Relaxed point defects in La3TaO7 (Cmcm)

Each is one defect in a periodic cell, named by the atoms that it adds and removes. Nearby atoms may have rearranged, and its site needn't be the most stable one. Unless it was free, the lattice is the bulk crystal's, which may come from another functional.

One Ta vacancy (La18O42Ta5, net moment 1 μB), relaxed in r2SCAN:
65
Lattice="-5.5992 3.7898 -7.778 5.5992 3.7898 -7.778 0 0 -23.3341" pbc="T T T"
La -2.357 5.107 -33.294
La 2.645 5.24 -33.072
Ta 0.025 3.915 -31.098
O -1.487 5.175 -30.95
O 1.302 5.334 -30.878
O 0.045 3.263 -29.263
O -4.136 3.933 -29.21
O 4.129 3.952 -29.081
O -1.433 5.068 -27.597
O 1.435 5.147 -27.608
La 0.138 7.299 -27.33
Ta 0.042 3.73 -27.191
O -1.301 2.274 -27.046
O 1.473 2.329 -27.005
O 0.025 4.384 -25.452
O -4.05 3.59 -25.353
La 2.491 5.193 -25.358
O 4.096 3.513 -25.264
La -2.407 5.271 -25.31
O -1.434 1.717 -23.626
La -5.55 3.809 -23.377
O 1.236 4.733 -22.951
O -1.079 4.817 -22.916
O 0.096 5.423 -22.68
La -2.294 2.331 -21.582
O -4.048 3.977 -21.467
O 4.152 3.933 -21.359
La 2.519 2.227 -21.323
O 0.157 2.944 -21.219
O -1.436 5.021 -19.816
O 1.33 5.234 -19.727
Ta 0.034 3.709 -19.513
La -0.031 0.133 -19.436
O -1.342 2.303 -19.081
O 1.578 2.478 -19.053
La -2.487 5.176 -17.575
O -4.109 3.485 -17.462
O 4.172 3.618 -17.55
O 0.004 4.214 -17.486
La 2.479 5.279 -17.539
O -1.427 2.305 -15.82
O 1.407 2.276 -15.781
Ta 0.004 3.694 -15.598
La -0.143 7.4 -15.58
O 1.44 5.014 -15.276
O -1.364 5.156 -15.334
O 4.203 3.925 -13.767
O -4.06 3.969 -13.736
La -2.494 2.254 -13.559
O -0.103 3.209 -13.619
La 2.463 2.339 -13.506
O 1.706 4.699 -12.094
O -1.091 5.365 -11.982
La -5.567 3.77 -11.752
Ta 0.062 3.742 -11.69
O 1.144 2.087 -11.424
O -1.683 2.802 -11.336
O 4.13 3.409 -9.966
O 0.118 4.288 -9.779
O -4.161 3.646 -9.646
O -1.378 2.444 -8.139
O 1.453 2.496 -8.117
La 0.024 0.465 -7.923
La -2.509 2.246 -5.882
La 2.574 2.29 -5.866

Ca in place of one La atom (CaLa17O42Ta6, charge -1), loosely relaxed in r2SCAN:
66
Lattice="5.5992 -3.7898 7.778 -5.5992 -3.7898 7.778 0 -7.5796 -7.778" pbc="T T T"
La 0.045 -7.517 -3.896
La -2.576 -9.848 -1.953
La 2.538 -9.829 -1.956
O -1.483 -7.788 -1.972
O -0.042 -3.297 -1.953
O 1.423 -7.753 -1.905
O 4.168 -8.9 -0.287
O -1.334 -5.214 -0.25
O 1.548 -4.949 -0.323
O -4.216 -8.999 -0.21
La -5.556 -11.379 0.026
La -0.079 -7.776 0.037
Ta -0.003 -3.775 -0.004
O -1.38 -9.951 0.235
O 1.369 -9.968 0.246
O -0.044 -11.843 1.944
O 4.137 -11.194 1.944
La 3.063 -9.117 1.929
O -1.51 -7.448 1.935
O 1.444 -7.404 1.911
La -2.535 -5.389 1.945
La 2.564 -5.343 1.922
O 0.057 -4.269 1.931
O -4.137 -11.166 1.971
Ca -2.947 -9.228 1.968
O 1.435 -9.997 3.613
O 4.218 -6.14 3.637
O -1.462 -2.474 3.612
O -1.313 -9.885 3.659
O -4.23 -6.127 3.66
O 1.327 -2.32 3.654
Ta -0.002 -11.362 3.895
Ta -5.57 -7.597 3.875
La -0.054 -7.642 3.861
Ta -0.006 -3.803 3.884
O 1.343 -12.819 4.132
O -4.192 -8.955 4.123
O 4.214 -8.977 4.147
O -1.337 -5.27 4.124
O 1.461 -5.107 4.149
O -1.491 -12.638 4.177
O 0.07 -10.895 5.834
La -2.524 -9.872 5.834
La 2.565 -9.815 5.822
O -1.438 -7.786 5.827
O 1.464 -7.763 5.814
La 3.057 -6.032 5.818
O -4.121 -4.011 5.827
O 4.154 -3.954 5.84
O -0.04 -3.332 5.828
La -3.065 -6.108 5.867
O -1.426 -5.197 7.522
O 1.386 -5.185 7.521
Ta 0.047 -11.393 7.788
La 0.005 -7.669 7.782
Ta -0.026 -3.823 7.774
O -1.351 -9.899 7.999
O 1.401 -9.937 8.018
O 4.178 -6.184 8.038
O -4.285 -6.035 8.027
O -0.107 -11.799 9.721
O -1.473 -7.383 9.74
O 1.459 -7.433 9.71
La 2.532 -5.359 9.729
La -2.586 -5.303 9.741
La 0.015 -7.697 11.656

Ca in place of one La atom (CaLa17O42Ta6, charge +1), loosely relaxed in r2SCAN:
66
Lattice="5.5992 -3.7898 7.778 -5.5992 -3.7898 7.778 0 -7.5796 -7.778" pbc="T T T"
La -0.012 -7.577 -3.908
Ta 0.005 -3.893 -3.896
O -1.519 -7.828 -1.963
La -2.54 -9.924 -1.905
La 2.519 -9.775 -1.938
O 1.373 -7.746 -1.852
O -0.082 -3.377 -1.948
O -4.284 -9.05 -0.308
O 4.143 -8.903 -0.298
O 1.525 -5.052 -0.34
O -1.296 -5.369 -0.139
La -0.044 -7.786 0.033
Ta 0.015 -3.837 0.002
O -1.375 -9.953 0.206
O 1.377 -9.937 0.239
Ca -3.318 -9.19 1.835
O -4.209 -11.216 1.909
O 4.083 -11.207 1.915
La 3.028 -9.121 1.925
O 1.429 -7.366 1.929
La 2.575 -5.316 1.902
O -0.018 -11.828 1.975
La -2.532 -5.468 1.992
O 0.045 -4.291 1.953
O -1.587 -7.685 2.245
O -1.373 -8.964 3.028
O 1.384 -10.017 3.645
O 4.229 -6.212 3.612
O -1.389 -2.4 3.644
O 1.41 -2.356 3.649
O -4.206 -6.234 3.686
Ta 0.153 -11.458 3.912
Ta 0.025 -3.767 3.883
La 0.122 -7.351 4.035
O -1.736 -11.838 4.14
O -4.242 -9.067 4.118
O 4.191 -9.049 4.119
O 1.441 -5.165 4.144
O 1.201 -12.975 4.162
O -1.335 -5.221 4.167
La -2.552 -9.865 5.738
O 4.164 -3.884 5.743
O 0.118 -10.836 5.817
La 3.096 -5.987 5.836
O -4.118 -4.081 5.847
O 0.041 -3.33 5.833
La 2.612 -9.816 5.889
O -1.377 -7.804 5.879
O 1.54 -7.736 5.914
La -3.041 -6.149 5.903
O -1.418 -5.16 7.521
O 1.415 -5.174 7.556
La 0.012 -15.141 7.765
Ta 0.009 -11.386 7.758
La 0.02 -7.704 7.833
Ta -0.008 -3.807 7.784
O -1.341 -9.913 7.98
O 4.179 -6.242 8.02
O 1.439 -10.016 8.071
O -4.251 -6.164 8.05
O -0.033 -11.864 9.7
O 1.572 -7.534 9.737
La 2.602 -5.422 9.678
La -2.579 -5.264 9.717
O -1.423 -7.352 9.801
La 0.09 -7.918 11.633

Ca in place of one La atom (CaLa17O42Ta6, charge +3), loosely relaxed in r2SCAN:
66
Lattice="5.5992 -3.7898 7.778 -5.5992 -3.7898 7.778 0 -7.5796 -7.778" pbc="T T T"
La -0.06 -7.63 -3.912
Ta 0.012 -3.892 -3.859
La 2.495 -9.777 -1.969
O 1.393 -7.748 -1.954
O -1.516 -7.852 -1.879
O -0.002 -3.383 -1.915
La -2.538 -9.945 -1.801
O -4.285 -9.051 -0.261
O 4.135 -8.948 -0.265
O 1.362 -5.326 -0.259
O -1.367 -5.295 -0.167
La 0.095 -7.453 -0.058
La 5.511 -11.253 -0.028
Ta 0.015 -3.83 0.033
O 1.322 -9.907 0.236
O -1.448 -9.853 0.717
O -4.285 -11.255 1.9
Ca -3.474 -9.193 1.917
O -0.962 -9.14 1.898
O -1.577 -7.768 1.944
La 2.563 -5.228 1.933
O 0.086 -11.878 1.976
O 4.001 -11.193 1.954
La 2.981 -9.093 1.965
O 1.45 -7.301 2.001
La -2.543 -5.506 1.994
O -0.054 -4.3 1.99
O 4.252 -6.205 3.641
O 1.418 -2.422 3.613
O 1.219 -9.907 3.669
O -4.191 -6.226 3.692
O -1.404 -2.392 3.732
Ta 0.171 -11.477 3.941
Ta 0.004 -3.77 3.916
O -1.728 -11.758 4.069
O -4.168 -9.026 4.122
La 0.176 -7.307 4.055
O 1.285 -12.952 4.216
O 4.206 -9.047 4.16
O -1.347 -5.249 4.185
O 1.409 -5.186 4.197
O 4.117 -3.883 5.725
O 0.08 -10.89 5.847
La -2.568 -9.885 5.825
O -1.393 -7.825 5.826
La 3.144 -6.022 5.828
La 2.6 -9.853 5.896
O 1.546 -7.746 5.888
La -3.024 -6.094 5.892
O -4.165 -4.055 5.876
O 0.059 -3.273 5.876
O 1.38 -5.253 7.54
O -1.592 -4.681 7.469
Ta -0.018 -11.411 7.785
La 0.063 -7.863 7.836
Ta 0.149 -3.87 7.8
O -1.368 -9.935 8.021
O 4.298 -6.15 8.017
O 1.39 -10.002 8.072
O -4.034 -6.463 8.114
O -0.034 -11.876 9.73
O 1.609 -7.572 9.726
La 2.643 -5.478 9.742
La -2.568 -5.232 9.691
O -1.358 -7.319 9.757
La 0.085 -7.902 11.644

Ca in place of one La atom (CaLa17O42Ta6, charge +2, atomic moments summing to 0.9 μB), loosely relaxed in r2SCAN:
66
Lattice="5.5992 -3.7898 7.778 -5.5992 -3.7898 7.778 0 -7.5796 -7.778" pbc="T T T"
La -0.033 -7.571 -3.908
Ta 0.008 -3.91 -3.894
O -1.55 -7.832 -1.96
O -0.056 -3.4 -1.954
La -2.58 -9.92 -1.901
La 2.515 -9.793 -1.937
O 1.332 -7.741 -1.88
O 3.963 -8.628 -0.357
O 1.576 -5.029 -0.331
O -1.259 -5.387 -0.13
La -0.031 -7.793 -0.04
Ta 0.044 -3.857 0.012
La 0.041 -0.175 -0.004
O 1.34 -9.917 0.222
O -1.438 -9.99 0.252
Ca -3.445 -9.225 1.75
O -4.233 -11.248 1.919
O 4.061 -11.197 1.869
La 3 -9.119 1.903
O 1.386 -7.35 1.913
La 2.607 -5.318 1.926
O -0.006 -11.808 1.982
La -2.543 -5.418 1.975
O 0.074 -4.278 1.954
O -1.575 -7.839 2.284
O -1.496 -8.952 3.057
O 1.304 -9.945 3.629
O -4.183 -6.262 3.643
O 4.232 -6.226 3.625
O -1.427 -2.441 3.623
O 1.388 -2.346 3.663
Ta 0.154 -11.461 3.932
Ta 0.013 -3.753 3.886
O -1.73 -11.834 4.148
O -4.199 -9.062 4.083
O 4.208 -9.081 4.106
La 0.209 -7.313 4.068
O -1.315 -5.272 4.121
O 1.225 -12.969 4.166
O 1.453 -5.154 4.175
O 0.118 -10.812 5.817
O -1.366 -7.842 5.779
O -4.086 -4.123 5.823
O 4.18 -3.869 5.767
O -0.028 -3.333 5.837
La -2.521 -9.919 5.853
La 2.611 -9.809 5.89
O 1.561 -7.714 5.943
La -3.024 -6.181 5.874
La 3.115 -5.978 5.851
O 1.194 -12.886 7.439
O -1.358 -5.253 7.534
O 1.437 -5.134 7.553
Ta -0.007 -11.365 7.763
La -0.015 -7.637 7.823
Ta -0.022 -3.815 7.782
O -1.269 -9.779 8.02
O 4.206 -6.25 8.021
O -4.242 -6.139 8.038
O 1.5 -10.079 8.082
O -0.069 -11.886 9.684
O 1.559 -7.531 9.711
La 2.581 -5.407 9.682
La -2.548 -5.253 9.731
O -1.425 -7.334 9.852
La 0.092 -7.908 11.645
